Relaxed structures from a DFT study of Te on Re's site at the I2 stacking fault on (0001) in Re (P63/mmc)

They can include metastable forms and reference structures, such as a clean host or a free molecule. Learned potentials proposed many of the starting structures, and made any amorphous part.

A guest at one site (Re143Te), relaxed in r2SCAN:
144
Lattice="8.2762 -4.7783 0 0 9.5565 0 -1.3794 -0.7964 26.7764" pbc="T T T"
Re 6.898 -3.981 2.213
Re 2.758 -1.593 2.217
Re 5.517 -1.594 2.234
Re 4.137 0.797 2.214
Re 6.896 0.796 2.211
Re 0 3.185 2.217
Re 2.758 3.184 2.214
Re 5.518 3.186 2.237
Re 1.378 5.575 2.234
Re 4.137 5.574 2.211
Re 0.001 7.964 2.213
Re 1.379 0.796 2.252
Re 4.139 -2.388 4.44
Re 6.903 -2.389 4.433
Re -0.003 -0.001 4.441
Re 2.767 -0.001 4.441
Re 5.521 0.004 4.437
Re 1.383 2.397 4.441
Re 4.139 2.389 4.435
Re 6.903 2.39 4.438
Re 0.001 4.778 4.44
Re 2.764 4.779 4.437
Re 5.521 4.783 4.438
Re 1.382 7.173 4.433
Re 6.888 -3.984 6.705
Re 2.765 -1.6 6.704
Re 5.524 -1.597 6.658
Re 1.379 0.796 6.657
Re 4.147 0.793 6.703
Re 6.896 0.797 6.665
Re -0.003 3.195 6.704
Re 2.76 3.195 6.703
Re 5.511 3.182 6.656
Re 1.379 5.583 6.658
Re 4.138 5.573 6.665
Re -0.006 7.957 6.705
Re -0.022 -0.013 8.808
Re 2.786 -0.013 8.805
Re 1.381 2.419 8.805
Re 4.17 -2.395 8.896
Re 6.918 -2.4 8.92
Re 5.543 -0.02 8.895
Re 4.122 2.38 8.915
Re 6.869 2.383 8.895
Re 0.011 4.808 8.896
Re 2.754 4.81 8.895
Re 5.498 4.757 8.895
Re 1.381 7.191 8.92
Re 6.785 -3.98 11.141
Re 2.806 -1.687 11.141
Re 4.245 0.799 11.137
Re -0.058 3.274 11.141
Re 2.815 3.277 11.137
Re -0.054 7.866 11.141
Re 5.518 -1.595 11.177
Te 1.38 0.797 11.162
Re 6.897 0.794 11.155
Re 5.511 3.182 11.18
Re 1.378 5.577 11.177
Re 4.136 5.576 11.155
Re 5.486 -3.172 13.393
Re 4.102 -0.775 13.36
Re 6.87 -0.78 13.394
Re 5.547 1.605 13.394
Re 1.38 3.94 13.36
Re 4.163 4.001 13.394
Re 6.931 4.002 13.361
Re -0.004 6.337 13.393
Re 2.759 6.34 13.394
Re 1.377 -0.872 13.505
Re -0.067 1.629 13.505
Re 2.825 1.631 13.511
Re 4.132 -2.387 15.624
Re 6.89 -2.392 15.624
Re -0.004 -0.003 15.64
Re 2.754 -0.003 15.644
Re 5.507 -0.005 15.628
Re 1.374 2.386 15.644
Re 4.137 2.388 15.623
Re 6.893 2.392 15.63
Re -0.002 4.772 15.624
Re 2.749 4.771 15.628
Re 5.518 4.774 15.63
Re 1.374 7.163 15.624
Re 5.515 -3.188 17.863
Re 1.378 -0.801 17.863
Re 4.145 -0.8 17.873
Re 6.9 -0.793 17.862
Re -0.004 1.594 17.863
Re 2.76 1.594 17.864
Re 5.517 1.59 17.865
Re 1.379 3.99 17.873
Re 4.135 3.982 17.865
Re 6.89 3.978 17.872
Re -0.004 6.37 17.863
Re 2.764 6.372 17.862
Re 4.133 -2.391 20.087
Re 6.892 -2.389 20.083
Re -0.001 -0.001 20.089
Re 2.756 0 20.075
Re 5.514 -0.001 20.078
Re 1.378 2.386 20.075
Re 4.14 2.39 20.094
Re 6.896 2.388 20.078
Re -0.004 4.775 20.087
Re 2.756 4.776 20.078
Re 5.516 4.779 20.078
Re 1.377 7.163 20.083
Re 5.52 -3.184 22.314
Re 1.384 -0.796 22.318
Re 4.141 -0.793 22.313
Re 6.898 -0.796 22.317
Re 0.003 1.596 22.318
Re 2.76 1.594 22.318
Re 5.522 1.594 22.317
Re 1.384 3.983 22.313
Re 4.141 3.985 22.317
Re 6.898 3.982 22.314
Re 0.003 6.372 22.314
Re 2.759 6.372 22.317
Re 4.136 -2.39 24.53
Re 6.896 -2.391 24.544
Re 0 0 24.529
Re 2.757 0 24.549
Re 5.515 -0.001 24.544
Re 1.378 2.387 24.549
Re 4.138 2.389 24.528
Re 6.896 2.389 24.549
Re -0.002 4.777 24.53
Re 2.757 4.777 24.544
Re 5.517 4.778 24.549
Re 1.377 7.167 24.544
Re 2.764 -3.18 26.765
Re 5.518 -3.181 26.769
Re -1.372 -0.792 26.76
Re 1.38 -0.792 26.76
Re 4.143 -0.796 26.767
Re 0.004 1.592 26.76
Re 2.766 1.597 26.767
Re 5.52 1.596 26.766
Re -1.372 3.984 26.765
Re 1.382 3.985 26.767
Re 4.142 3.982 26.766
Re 0.004 6.37 26.769

A guest at one site (Re143Te), relaxed in r2SCAN:
144
Lattice="8.2762 -4.7783 0 0 9.5565 0 -1.3794 -0.7964 26.7764" pbc="T T T"
Re 4.142 -2.389 0.008
Re 0.003 0.002 0.025
Re 4.138 2.389 0.009
Re 0.002 4.781 0.008
Re 6.889 -3.979 2.215
Re 2.755 -1.592 2.203
Re 5.517 -1.592 2.214
Re 1.386 0.8 2.213
Re 4.139 0.793 2.215
Re 6.893 0.795 2.215
Re -0.001 3.182 2.203
Re 2.756 3.188 2.215
Re 5.519 3.187 2.202
Re 1.38 5.574 2.214
Re 4.135 5.572 2.215
Re -0.001 7.955 2.215
Re 4.129 -2.381 4.435
Re 0.002 0.001 4.381
Re 4.152 2.397 4.436
Re 0.003 4.766 4.435
Re 6.894 -2.383 4.468
Re 2.767 0.004 4.469
Re 5.52 0.002 4.451
Re 1.387 2.394 4.469
Re 6.899 2.384 4.469
Re 2.762 4.779 4.451
Re 5.514 4.782 4.469
Re 1.383 7.161 4.468
Re 6.873 -3.966 6.575
Re 1.406 0.812 6.576
Re 0.002 7.936 6.575
Re 2.759 -1.591 6.706
Re 5.506 -1.588 6.681
Re 4.149 0.804 6.679
Re 6.9 0.784 6.679
Re 0.002 3.185 6.706
Re 2.771 3.191 6.679
Re 5.519 3.187 6.705
Re 1.378 5.563 6.681
Re 4.129 5.583 6.679
Re 4.124 -2.376 8.919
Re 6.857 -2.347 8.902
Te 0.003 0.002 8.917
Re 2.82 0.019 8.902
Re 5.523 0.002 8.911
Re 6.886 2.332 8.901
Re 1.426 2.433 8.902
Re 4.16 2.402 8.918
Re 0.004 4.76 8.919
Re 2.763 4.782 8.911
Re 5.463 4.797 8.901
Re 1.396 7.112 8.902
Re 2.732 -1.575 11.146
Re 0.001 3.153 11.146
Re 5.545 3.201 11.146
Re 5.503 -1.584 11.16
Re 4.156 0.804 11.16
Re 6.895 0.777 11.16
Re 2.774 3.197 11.16
Re 1.38 5.558 11.16
Re 4.121 5.583 11.16
Re 6.834 -3.945 11.265
Re 1.444 0.833 11.264
Re 0.001 7.891 11.265
Re 5.51 -3.183 13.384
Re 1.392 -0.803 13.416
Re 4.135 -0.801 13.373
Re 6.903 -0.799 13.368
Re 0.001 1.607 13.416
Re 2.767 1.598 13.379
Re 5.516 1.598 13.375
Re 1.374 3.982 13.373
Re 4.142 3.977 13.375
Re 6.885 3.975 13.406
Re -0.002 6.363 13.384
Re 2.76 6.378 13.368
Re 6.892 -2.388 15.639
Re -0.003 -0.002 15.646
Re 2.758 0.001 15.638
Re 5.516 -0.001 15.638
Re 1.38 2.388 15.638
Re 6.896 2.388 15.637
Re 2.757 4.778 15.638
Re 5.516 4.778 15.637
Re 1.378 7.163 15.639
Re 4.133 -2.39 15.651
Re 4.138 2.389 15.651
Re -0.003 4.774 15.651
Re 5.519 -3.188 17.844
Re 1.38 -0.797 17.844
Re 4.141 -0.797 17.844
Re 0 1.594 17.844
Re 5.515 1.591 17.843
Re 1.38 3.984 17.844
Re 4.136 3.98 17.843
Re -0.001 6.373 17.844
Re 6.897 -0.795 17.857
Re 2.756 1.591 17.861
Re 6.896 3.981 17.862
Re 2.76 6.371 17.857
Re 4.137 -2.39 20.084
Re 6.894 -2.393 20.086
Re -0.001 0 20.081
Re 2.755 -0.005 20.087
Re 5.512 0 20.088
Re 1.373 2.388 20.087
Re 4.139 2.389 20.082
Re 6.894 2.385 20.087
Re -0.002 4.777 20.084
Re 2.756 4.774 20.088
Re 5.512 4.778 20.087
Re 1.374 7.167 20.086
Re 5.518 -3.187 22.316
Re 1.379 -0.795 22.319
Re 4.139 -0.797 22.313
Re 6.898 -0.797 22.293
Re 0.001 1.592 22.319
Re 2.758 1.593 22.293
Re 5.517 1.594 22.318
Re 1.379 3.983 22.313
Re 4.139 3.981 22.318
Re 6.896 3.982 22.29
Re -0.001 6.372 22.316
Re 2.759 6.373 22.293
Re 4.132 -2.394 24.539
Re 6.894 -2.387 24.541
Re -0.006 -0.004 24.536
Re 2.756 0.001 24.536
Re 5.516 -0.004 24.537
Re 1.378 2.386 24.536
Re 4.131 2.385 24.545
Re 6.893 2.391 24.533
Re -0.007 4.775 24.539
Re 2.755 4.779 24.537
Re 5.517 4.775 24.533
Re 1.38 7.164 24.541
Re 5.52 -3.184 26.755
Re 1.382 -0.796 26.755
Re 4.141 -0.795 26.759
Re 0.001 1.595 26.755
Re 5.518 1.594 26.755
Re 1.382 3.983 26.759
Re 4.14 3.982 26.755
Re 0.003 6.372 26.755

A guest at one site (Re143Te), relaxed in r2SCAN:
144
Lattice="8.2762 -4.7783 0 0 9.5565 0 -1.3794 -0.7964 26.7764" pbc="T T T"
Re 6.887 -3.989 2.241
Re 2.763 -1.597 2.24
Re 5.525 -1.601 2.218
Re 1.376 0.795 2.166
Re 4.142 0.79 2.24
Re 6.894 0.795 2.226
Re -0.002 3.191 2.24
Re 2.755 3.192 2.24
Re 5.503 3.177 2.218
Re 1.377 5.585 2.218
Re 4.135 5.573 2.226
Re -0.011 7.959 2.241
Re -0.028 -0.016 4.342
Re 2.785 -0.015 4.344
Re 1.38 2.42 4.344
Re 4.152 -2.397 4.444
Re 5.533 -0.008 4.445
Re 6.883 2.381 4.444
Re 0 4.794 4.444
Re 2.76 4.795 4.445
Re 5.503 4.771 4.444
Re 6.901 -2.391 4.471
Re 4.136 2.388 4.471
Re 1.38 7.172 4.471
Re 6.833 -4.003 6.692
Re 2.806 -1.636 6.692
Re 5.542 -1.61 6.698
Te 1.378 0.796 6.656
Re 4.199 0.775 6.692
Re 6.895 0.795 6.694
Re -0.014 3.248 6.692
Re 2.77 3.249 6.692
Re 5.49 3.17 6.697
Re 1.377 5.604 6.698
Re 4.136 5.574 6.694
Re -0.051 7.919 6.692
Re 4.146 -2.391 8.915
Re 6.904 -2.391 8.9
Re 5.527 -0.002 8.916
Re 4.136 2.388 8.901
Re 6.892 2.386 8.916
Re 0.002 4.787 8.915
Re 2.761 4.788 8.916
Re 5.513 4.776 8.916
Re 1.381 7.175 8.9
Re -0.016 -0.009 9.001
Re 2.778 -0.008 9.002
Re 1.382 2.41 9.002
Re 6.898 -3.991 11.148
Re 2.765 -1.588 11.148
Re 4.137 0.788 11.148
Re 0.007 3.188 11.148
Re 2.751 3.188 11.148
Re -0.008 7.969 11.148
Re 5.536 -1.604 11.166
Re 1.38 0.797 11.23
Re 6.897 0.797 11.162
Re 5.499 3.175 11.165
Re 1.379 5.597 11.166
Re 4.139 5.575 11.162
Re 5.514 -3.186 13.394
Re 1.379 -0.806 13.393
Re 4.14 -0.797 13.383
Re 6.896 -0.793 13.393
Re -0.008 1.597 13.393
Re 2.768 1.598 13.396
Re 5.521 1.593 13.393
Re 1.38 3.984 13.383
Re 4.14 3.985 13.393
Re 6.894 3.98 13.383
Re -0.002 6.368 13.394
Re 2.761 6.368 13.393
Re 4.135 -2.39 15.633
Re 6.891 -2.387 15.634
Re -0.001 0 15.632
Re 2.757 0 15.626
Re 5.514 -0.002 15.629
Re 1.378 2.387 15.626
Re 4.142 2.391 15.64
Re 6.896 2.389 15.629
Re -0.002 4.776 15.633
Re 2.756 4.776 15.629
Re 5.517 4.778 15.629
Re 1.378 7.162 15.634
Re 5.52 -3.185 17.845
Re 1.382 -0.795 17.848
Re 6.899 -0.796 17.848
Re 0.002 1.594 17.848
Re 2.76 1.594 17.848
Re 5.521 1.593 17.847
Re 4.14 3.985 17.847
Re 0.002 6.372 17.845
Re 2.761 6.373 17.848
Re 4.14 -0.794 17.85
Re 1.383 3.982 17.85
Re 6.898 3.982 17.852
Re 4.139 -2.391 20.075
Re 6.897 -2.39 20.086
Re 0 0 20.072
Re 2.758 -0.001 20.087
Re 5.517 -0.001 20.083
Re 1.378 2.389 20.087
Re 4.137 2.389 20.074
Re 6.895 2.389 20.087
Re -0.001 4.78 20.075
Re 2.757 4.778 20.083
Re 5.516 4.777 20.087
Re 1.379 7.168 20.086
Re 5.518 -3.183 22.309
Re 1.381 -0.793 22.298
Re 4.142 -0.796 22.302
Re 6.902 -0.794 22.302
Re 0.003 1.592 22.298
Re 2.764 1.596 22.304
Re 5.518 1.595 22.303
Re 1.381 3.985 22.302
Re 4.14 3.982 22.303
Re 6.901 3.984 22.295
Re 0.003 6.37 22.309
Re 2.763 6.374 22.302
Re 6.893 -2.39 24.535
Re 2.757 0 24.534
Re 5.515 -0.002 24.535
Re 1.378 2.387 24.534
Re 6.895 2.387 24.534
Re 2.755 4.777 24.535
Re 5.515 4.777 24.534
Re 1.377 7.165 24.535
Re 4.134 -2.39 24.553
Re -0.003 -0.002 24.566
Re 4.138 2.389 24.553
Re -0.003 4.775 24.553
Re 5.521 -3.186 26.745
Re 2.758 1.592 26.749
Re 0.001 6.374 26.745
Re 1.387 -0.798 26.758
Re 4.142 -0.794 26.755
Re 6.897 -0.795 26.757
Re 0.002 1.6 26.758
Re 5.519 1.592 26.754
Re 1.383 3.984 26.755
Re 4.138 3.984 26.754
Re 6.894 3.98 26.76
Re 2.76 6.37 26.757

A guest at one site (Re143Te), relaxed in r2SCAN:
144
Lattice="8.2762 -4.7783 0 0 9.5565 0 -1.3794 -0.7964 26.7764" pbc="T T T"
Re 6.903 -2.391 0.011
Re 4.136 2.388 0.01
Re 1.381 7.174 0.011
Re 6.833 -4.008 2.23
Re 2.807 -1.633 2.231
Re 5.542 -1.609 2.225
Te 1.379 0.796 2.213
Re 4.195 0.77 2.231
Re 6.896 0.794 2.229
Re -0.011 3.247 2.231
Re 2.765 3.248 2.231
Re 5.488 3.169 2.226
Re 1.378 5.604 2.225
Re 4.135 5.575 2.229
Re -0.054 7.922 2.23
Re 6.902 -2.391 4.441
Re 4.138 2.389 4.442
Re 1.38 7.173 4.441
Re 4.152 -2.394 4.463
Re 5.531 -0.007 4.462
Re 6.886 2.383 4.463
Re 0.003 4.792 4.463
Re 2.759 4.793 4.462
Re 5.507 4.771 4.463
Re -0.02 -0.012 4.557
Re 2.78 -0.009 4.558
Re 1.382 2.412 4.558
Re 6.89 -3.99 6.674
Re 2.766 -1.596 6.674
Re 5.53 -1.6 6.704
Re 4.143 0.788 6.675
Re 6.897 0.796 6.693
Re 0.001 3.193 6.674
Re 2.754 3.193 6.675
Re 5.502 3.177 6.703
Re 1.379 5.589 6.704
Re 4.138 5.575 6.693
Re -0.011 7.962 6.674
Re 1.378 0.796 6.764
Re 4.14 -2.39 8.921
Re 6.903 -2.389 8.926
Re -0.005 -0.003 8.921
Re 2.768 -0.002 8.922
Re 5.52 0.002 8.92
Re 1.382 2.398 8.922
Re 4.138 2.389 8.927
Re 6.9 2.388 8.921
Re 0.001 4.78 8.921
Re 2.762 4.78 8.92
Re 5.518 4.781 8.921
Re 1.382 7.172 8.926
Re 5.517 -1.592 11.147
Re 1.38 0.796 11.137
Re 5.519 3.186 11.147
Re 1.38 5.574 11.147
Re 6.895 -3.983 11.168
Re 2.76 -1.594 11.169
Re 4.141 0.797 11.167
Re 6.897 0.796 11.163
Re -0.001 3.188 11.169
Re 2.761 3.187 11.167
Re 4.137 5.575 11.163
Re -0.002 7.962 11.168
Re 5.517 -3.184 13.376
Re 1.379 -0.794 13.381
Re 4.139 -0.796 13.381
Re 6.896 -0.799 13.38
Re 0.002 1.591 13.381
Re 2.759 1.593 13.381
Re 5.519 1.594 13.379
Re 1.381 3.983 13.381
Re 4.14 3.982 13.379
Re 6.895 3.981 13.383
Re 0.001 6.37 13.376
Re 2.756 6.371 13.38
Re 4.138 -2.391 15.627
Re 6.897 -2.391 15.63
Re -0.001 -0.001 15.624
Re 2.757 -0.002 15.633
Re 5.516 0 15.629
Re 1.377 2.389 15.633
Re 4.135 2.387 15.625
Re 6.895 2.388 15.632
Re -0.002 4.779 15.627
Re 2.758 4.777 15.629
Re 5.516 4.778 15.632
Re 1.378 7.168 15.63
Re 5.518 -3.183 17.844
Re 1.38 -0.793 17.835
Re 4.141 -0.796 17.839
Re 6.899 -0.796 17.837
Re 0.003 1.592 17.835
Re 2.762 1.595 17.842
Re 5.518 1.593 17.839
Re 1.381 3.984 17.839
Re 4.139 3.982 17.839
Re 6.898 3.983 17.831
Re 0.002 6.371 17.844
Re 2.761 6.373 17.837
Re 4.134 -2.39 20.087
Re 6.894 -2.39 20.075
Re -0.001 -0.001 20.102
Re 2.758 0 20.074
Re 5.516 -0.001 20.076
Re 1.38 2.388 20.074
Re 4.138 2.389 20.088
Re 6.896 2.388 20.075
Re -0.002 4.775 20.087
Re 2.757 4.778 20.076
Re 5.516 4.778 20.075
Re 1.377 7.166 20.075
Re 5.52 -3.185 22.283
Re 1.386 -0.797 22.297
Re 4.141 -0.795 22.294
Re 6.897 -0.795 22.297
Re 0.002 1.599 22.297
Re 2.76 1.593 22.287
Re 5.52 1.592 22.294
Re 1.382 3.984 22.294
Re 4.139 3.984 22.294
Re 6.894 3.98 22.299
Re 0.002 6.373 22.283
Re 2.76 6.371 22.297
Re 4.147 -2.397 24.536
Re -0.002 -0.001 24.484
Re 5.515 -0.002 24.539
Re 4.123 2.38 24.538
Re -0.003 4.79 24.536
Re 2.756 4.777 24.539
Re 6.895 -2.384 24.554
Re 2.761 -0.007 24.554
Re 1.375 2.395 24.554
Re 6.886 2.386 24.555
Re 5.509 4.77 24.555
Re 1.383 7.163 24.554
Re 1.406 -0.809 26.662
Re 0.002 1.622 26.662
Re 6.87 3.967 26.662
Re 2.771 -3.192 26.76
Re 4.153 -0.803 26.761
Re 5.507 1.584 26.76
Re -1.379 3.996 26.76
Re 1.381 3.998 26.761
Re 4.126 3.977 26.76

A guest at one site (Re143Te), relaxed in r2SCAN:
144
Lattice="8.2762 -4.7783 0 0 9.5565 0 -1.3794 -0.7964 26.7764" pbc="T T T"
Re 4.116 -2.373 -0.003
Te 0 0 0.008
Re 0.003 4.751 -0.003
Re 2.752 -1.591 2.208
Re 5.505 -1.586 2.236
Re 4.151 0.801 2.235
Re 6.895 0.781 2.235
Re -0.002 3.179 2.208
Re 2.77 3.194 2.235
Re 5.52 3.187 2.211
Re 1.379 5.561 2.236
Re 4.124 5.581 2.235
Re 6.87 -3.969 2.336
Re 1.407 0.812 2.335
Re -0.002 7.934 2.336
Re 6.892 -2.385 4.446
Re 2.766 0.007 4.444
Re 1.389 2.392 4.444
Re 6.9 2.382 4.445
Re 5.513 4.785 4.445
Re 1.38 7.161 4.446
Re 4.128 -2.382 4.46
Re 0 0 4.508
Re 5.519 0.001 4.46
Re 4.152 2.397 4.458
Re 0.001 4.766 4.46
Re 2.76 4.779 4.46
Re 6.893 -3.98 6.7
Re 2.758 -1.593 6.716
Re 5.517 -1.592 6.701
Re 1.382 0.798 6.698
Re 4.138 0.796 6.704
Re 6.896 0.796 6.703
Re 0 3.185 6.716
Re 2.758 3.186 6.704
Re 5.516 3.185 6.713
Re 1.38 5.574 6.701
Re 4.137 5.575 6.703
Re 0 7.959 6.7
Re 4.141 -2.389 8.906
Re 6.899 -2.386 8.912
Re 0.001 0.001 8.893
Re 2.761 0.001 8.912
Re 5.519 0.001 8.913
Re 1.381 2.39 8.912
Re 4.138 2.389 8.905
Re 6.897 2.391 8.912
Re 0.002 4.781 8.906
Re 2.76 4.779 8.913
Re 5.519 4.777 8.912
Re 1.383 7.168 8.912
Re 6.898 -3.982 11.166
Re 2.76 -1.592 11.158
Re 5.517 -1.595 11.164
Re 1.379 0.796 11.169
Re 4.138 0.795 11.163
Re 6.896 0.797 11.164
Re 0.001 3.186 11.158
Re 2.757 3.186 11.163
Re 5.514 3.183 11.158
Re 1.377 5.576 11.164
Re 4.139 5.574 11.164
Re 0.001 7.964 11.166
Re 5.519 -3.189 13.384
Re 1.379 -0.796 13.384
Re 4.138 -0.797 13.381
Re 6.896 -0.798 13.371
Re 0 1.592 13.384
Re 2.759 1.593 13.373
Re 5.518 1.593 13.384
Re 1.378 3.982 13.381
Re 4.138 3.982 13.384
Re 6.894 3.98 13.365
Re -0.003 6.374 13.384
Re 2.757 6.371 13.371
Re 4.135 -2.392 15.622
Re 6.894 -2.388 15.624
Re -0.005 -0.003 15.616
Re 2.756 0 15.621
Re 5.516 -0.002 15.621
Re 1.378 2.387 15.621
Re 4.132 2.385 15.624
Re 6.894 2.391 15.617
Re -0.004 4.777 15.622
Re 2.756 4.778 15.621
Re 5.518 4.775 15.617
Re 1.379 7.164 15.624
Re 5.52 -3.184 17.834
Re 1.381 -0.797 17.834
Re 4.139 -0.796 17.838
Re 0.001 1.594 17.834
Re 5.517 1.593 17.834
Re 1.38 3.983 17.838
Re 4.138 3.981 17.834
Re 0.003 6.372 17.834
Re 6.897 -0.794 17.857
Re 2.758 1.592 17.857
Re 6.897 3.982 17.876
Re 2.761 6.37 17.857
Re 4.138 -2.388 20.068
Re 6.895 -2.394 20.06
Re 0.006 0.004 20.07
Re 2.758 -0.003 20.067
Re 5.514 -0.001 20.067
Re 1.376 2.39 20.067
Re 4.139 2.39 20.061
Re 6.895 2.381 20.069
Re 0.001 4.778 20.068
Re 2.756 4.775 20.067
Re 5.51 4.78 20.069
Re 1.374 7.168 20.06
Re 6.897 3.982 22.235
Re 5.513 -3.182 22.324
Re 1.386 -0.789 22.325
Re 4.139 -0.796 22.307
Re 6.897 -0.81 22.292
Re 0.01 1.595 22.325
Re 2.773 1.601 22.293
Re 5.522 1.586 22.324
Re 1.38 3.983 22.307
Re 4.135 3.989 22.324
Re 0.001 6.365 22.324
Re 2.748 6.378 22.292
Re 0.021 0.012 24.44
Re 6.894 2.365 24.439
Re 5.495 4.788 24.439
Re 4.124 -2.384 24.532
Re 2.769 0.006 24.533
Re 5.517 -0.016 24.534
Re 1.39 2.395 24.533
Re -0.003 4.764 24.532
Re 2.745 4.785 24.534
Re 6.895 -2.394 24.558
Re 4.138 2.389 24.555
Re 1.374 7.168 24.558
Re 5.47 -3.144 26.765
Re 1.443 -0.77 26.766
Re 4.142 -0.797 26.767
Re 5.512 1.531 26.765
Re 0.055 1.634 26.766
Re 2.788 1.61 26.774
Re 1.381 3.985 26.767
Re 4.082 4.008 26.765
Re 0.012 6.309 26.765
